Relaxed crystal structures

Tm2AlGe3 (Pnma), relaxed in r2SCAN:
{"group": "Pnma", "cell": {"a": 6.694, "b": 4.153, "c": 17.441}, "sites": [["Tm", "4c", 0.1749, 0.25, 0.2029], ["Tm", "4c", 0.1693, 0.25, 0.4128], ["Al", "4c", 0.4462, 0.25, 0.562], ["Ge", "4c", 0.0303, 0.25, 0.6745], ["Ge", "4c", 0.1362, 0.25, 0.8134], ["Ge", "4c", 0.2543, 0.25, 0.0325]]}

TmPt2Al (Fm-3m), relaxed in r2SCAN:
{"group": "Fm-3m", "cell": {"a": 6.519}, "sites": [["Tm", "4a", 0, 0, 0], ["Al", "4b", 0.5, 0.5, 0.5], ["Pt", "8c", 0.25, 0.25, 0.25]]}

TmAlB4 (Pbam), relaxed in r2SCAN:
{"group": "Pbam", "cell": {"a": 5.902, "b": 11.441, "c": 3.52}, "sites": [["Tm", "4g", 0.1295, 0.1504, 0], ["Al", "4g", 0.1374, 0.4106, 0], ["B", "4h", 0.2905, 0.3127, 0.5], ["B", "4h", 0.367, 0.4693, 0.5], ["B", "4h", 0.3859, 0.0471, 0.5], ["B", "4h", 0.4736, 0.193, 0.5]]}

Tm2AlB6 (Pbam), relaxed in r2SCAN:
{"group": "Pbam", "cell": {"a": 9.126, "b": 11.47, "c": 3.577}, "sites": [["Tm", "4g", 0.8215, 0.087, 0], ["Tm", "4g", 0.4435, 0.1279, 0], ["Al", "4g", 0.1397, 0.1795, 0], ["B", "4h", 0.0505, 0.0642, 0.5], ["B", "4h", 0.2505, 0.0791, 0.5], ["B", "4h", 0.2968, 0.2375, 0.5], ["B", "4h", 0.1325, 0.3177, 0.5], ["B", "4h", 0.4791, 0.2884, 0.5], ["B", "4h", 0.105, 0.4708, 0.5]]}

TmPt2Al (P63/mmc), relaxed in r2SCAN:
{"group": "P6_3/mmc", "cell": {"a": 4.289, "c": 9.071}, "sites": [["Tm", "2c", "1/3", "2/3", 0.25], ["Al", "2a", 0, 0, 0], ["Pt", "4f", "1/3", "2/3", 0.5854]]}

TmRu2Al (Fm-3m), relaxed in PBEsol:
{"group": "Fm-3m", "cell": {"a": 6.277}, "sites": [["Tm", "4a", 0, 0, 0], ["Al", "4b", 0.5, 0.5, 0.5], ["Ru", "8c", 0.25, 0.25, 0.25]]}

Tm2Ir3Al (P63/mmc), relaxed in r2SCAN:
{"group": "P6_3/mmc", "cell": {"a": 5.515, "c": 7.864}, "sites": [["Tm", "4f", "1/3", "2/3", 0.0612], ["Al", "2a", 0, 0, 0], ["Ir", "6h", 0.8299, 0.6598, 0.25]]}

TmPt4Al (I4/mmm), relaxed in r2SCAN:
{"group": "I4/mmm", "cell": {"a": 4.072, "c": 23.068}, "sites": [["Tm", "4e", 0, 0, 0.087], ["Al", "4e", 0, 0, 0.2512], ["Pt", "4c", 0, 0.5, 0], ["Pt", "4e", 0, 0, 0.4119], ["Pt", "8g", 0, 0.5, 0.1809]]}

TmPt4Al (I4/mmm), relaxed in PBEsol:
{"group": "I4/mmm", "cell": {"a": 4.053, "c": 22.893}, "sites": [["Tm", "4e", 0, 0, 0.0868], ["Al", "4e", 0, 0, 0.2511], ["Pt", "4c", 0, 0.5, 0], ["Pt", "4e", 0, 0, 0.4123], ["Pt", "8g", 0, 0.5, 0.18]]}

TmRh4Al (I4/mmm), relaxed in r2SCAN:
{"group": "I4/mmm", "cell": {"a": 4.053, "c": 21.889}, "sites": [["Tm", "4e", 0, 0, 0.0889], ["Al", "4e", 0, 0, 0.2492], ["Rh", "4c", 0, 0.5, 0], ["Rh", "4e", 0, 0, 0.4097], ["Rh", "8g", 0, 0.5, 0.1804]]}

Tm4Pt17Al3 (Pmmm), relaxed in r2SCAN:
{"group": "Pmmm", "cell": {"a": 8.085, "b": 4.036, "c": 11.764}, "sites": [["Tm", "4w", 0.2533, 0, 0.1727], ["Al", "1h", 0.5, 0.5, 0.5], ["Al", "2j", 0.228, 0, 0.5], ["Pt", "1g", 0, 0.5, 0.5], ["Pt", "2r", 0, 0.5, 0.1728], ["Pt", "2t", 0.5, 0.5, 0.1772], ["Pt", "1a", 0, 0, 0], ["Pt", "1b", 0.5, 0, 0], ["Pt", "2k", 0.2515, 0.5, 0], ["Pt", "2q", 0, 0, 0.342], ["Pt", "2s", 0.5, 0, 0.3664], ["Pt", "4x", 0.2566, 0.5, 0.3522]]}

TmPd4Al (I4/mmm), relaxed in r2SCAN:
{"group": "I4/mmm", "cell": {"a": 4.096, "c": 22.613}, "sites": [["Tm", "4e", 0, 0, 0.0871], ["Al", "4e", 0, 0, 0.252], ["Pd", "4c", 0, 0.5, 0], ["Pd", "4e", 0, 0, 0.4109], ["Pd", "8g", 0, 0.5, 0.1812]]}

Tm4Pt17Al3 (Cm), relaxed in r2SCAN:
{"group": "Cm", "cell": {"a": 23.712, "b": 4.047, "c": 8.153, "beta": 99.91}, "sites": [["Tm", "2a", 0.0865, 0, 0.296], ["Tm", "2a", 0.0864, 0, 0.7883], ["Tm", "2a", 0.9153, 0, 0.2067], ["Tm", "2a", 0.9132, 0, 0.7062], ["Al", "2a", 0.7494, 0, 0.624], ["Al", "2a", 0.251, 0, 0.3555], ["Al", "2a", 0.2508, 0, 0.8929], ["Pt", "2a", 0.7492, 0, 0.1237], ["Pt", "2a", 0.0012, 0, -0.0015], ["Pt", "2a", -0.0001, 0, 0.5002], ["Pt", "2a", 0.5008, 0, 0.2512], ["Pt", "2a", 0.4996, 0, 0.7476], ["Pt", "2a", 0.5866, 0, 0.0418], ["Pt", "2a", 0.5886, 0, 0.5434], ["Pt", "2a", 0.4133, 0, 0.9552], ["Pt", "2a", 0.4124, 0, 0.4568], ["Pt", "2a", 0.171, 0, 0.0845], ["Pt", "2a", 0.1835, 0, 0.5908], ["Pt", "2a", 0.677, 0, 0.3444], ["Pt", "2a", 0.6769, 0, 0.8305], ["Pt", "2a", 0.3284, 0, 0.1623], ["Pt", "2a", 0.3169, 0, 0.658], ["Pt", "2a", 0.823, 0, 0.4172], ["Pt", "2a", 0.8233, 0, 0.9048]]}

TmPt4Al (P4/mmm), no spin, relaxed in r2SCAN:
{"group": "P4/mmm", "cell": {"a": 4.097, "c": 11.377}, "sites": [["Tm", "2g", 0, 0, 0.1737], ["Al", "1b", 0, 0, 0.5], ["Al", "1d", 0.5, 0.5, 0.5], ["Pt", "2f", 0, 0.5, 0], ["Pt", "2h", 0.5, 0.5, 0.178], ["Pt", "4i", 0, 0.5, 0.3616]]}

Tm4Pt17Al3 (P4/mmm), relaxed in r2SCAN:
{"group": "P4/mmm", "cell": {"a": 4.055, "c": 23.338}, "sites": [["Al", "1a", 0, 0, 0], ["Al", "1c", 0.5, 0.5, 0], ["Pt", "4i", 0, 0.5, 0.0686], ["Tm", "2g", 0, 0, 0.1619], ["Pt", "2h", 0.5, 0.5, 0.1588], ["Pt", "4i", 0, 0.5, 0.2472], ["Tm", "2g", 0, 0, 0.3343], ["Pt", "2h", 0.5, 0.5, 0.3346], ["Pt", "4i", 0, 0.5, 0.4222], ["Al", "1b", 0, 0, 0.5], ["Pt", "1d", 0.5, 0.5, 0.5]]}
